Relaxed structures: In0.5625Ga0.4375As/In0.25Al0.75As on In0.375Al0.625As(001)

Each layer is strained to the substrate's lattice, and an alloy is one quasirandom cell.

A superlattice of the two layers (Al17As48Ga11In20), relaxed in r2SCAN:
96
Lattice="8.235 0 0 0 8.235 0 0 0 35.0265" pbc="T T T"
In 8.189 4.127 0.796
Ga 4.176 4.129 0.857
In 4.17 8.225 0.864
In 8.177 8.222 0.851
As 2.142 4.192 2.227
As 6.105 4.114 2.375
As 2.052 8.148 2.382
As 6.177 0.009 2.532
Ga 2.07 6.116 3.749
In 2.071 2.109 3.81
Ga 6.166 2.116 3.827
Ga 6.166 6.125 3.804
As 0.01 6.073 5.147
As 4.108 6.084 5.163
As 4.222 2.155 5.295
As 8.133 2.162 5.276
Ga 4.149 4.162 6.689
Ga 8.204 4.16 6.687
In 4.15 8.196 6.705
In 8.198 8.196 6.706
As 2.06 4.127 8.012
As 6.176 4.227 8.126
As 2.066 0.01 8.227
As 6.164 8.133 8.338
In 2.082 2.135 9.71
In 6.162 2.122 9.716
In 2.08 6.119 9.705
Ga 6.167 6.118 9.706
As 8.135 6.144 11.143
As 4.228 6.068 11.214
As 0.008 2.074 11.268
As 4.119 2.173 11.342
Ga 4.158 4.164 12.761
In 8.209 4.153 12.808
In 4.15 8.198 12.753
In 8.199 8.185 12.768
As 2.183 4.234 14.21
As 6.062 4.126 14.305
As 2.064 8.112 14.312
As 6.167 0.001 14.405
In 2.103 2.088 15.709
Ga 6.128 2.095 15.717
Ga 2.108 6.138 15.75
Ga 6.135 6.147 15.722
As 8.128 2.177 17.112
As 8.218 6.054 17.051
As 4.145 6.173 17.194
As 4.224 2.057 17.254
In 8.173 8.219 18.527
Al 4.168 4.126 18.593
Al 8.177 4.129 18.571
Al 4.176 8.222 18.592
As 2.049 4.115 19.844
As 2.14 0.003 19.917
As 6.178 4.125 20.058
As 6.091 8.23 20.131
In 2.066 2.077 21.472
Al 6.164 2.072 21.486
In 2.067 6.158 21.466
Al 6.165 6.164 21.471
As 8.127 6.175 22.936
As 4.21 2.066 22.981
As 8.138 2.058 22.964
As 4.224 6.167 22.954
Al 4.156 4.131 24.32
Al 8.187 4.131 24.317
Al 4.159 8.218 24.323
Al 8.19 8.219 24.319
As 2.062 4.213 25.611
As 2.056 8.137 25.631
As 6.163 4.117 25.741
As 6.176 8.233 25.76
In 2.074 2.067 27.118
Al 6.163 2.069 27.119
Al 2.07 6.163 27.108
Al 6.164 6.164 27.119
As 8.224 6.089 28.463
As 4.129 6.176 28.527
As 4.229 2.055 28.615
As 8.125 2.143 28.553
Al 4.16 4.133 29.943
Al 8.183 4.136 29.955
Al 4.163 8.216 29.952
In 8.173 8.212 30.008
As 2.059 4.118 31.217
As 2.177 -0.001 31.343
As 6.164 4.132 31.416
As 6.034 8.225 31.543
In 2.103 2.098 32.867
Al 6.133 2.094 32.865
In 2.108 6.137 32.869
Al 6.136 6.144 32.865
As 8.131 6.19 34.25
As 8.135 2.044 34.266
As 4.221 2.165 34.412
As 4.234 6.07 34.398
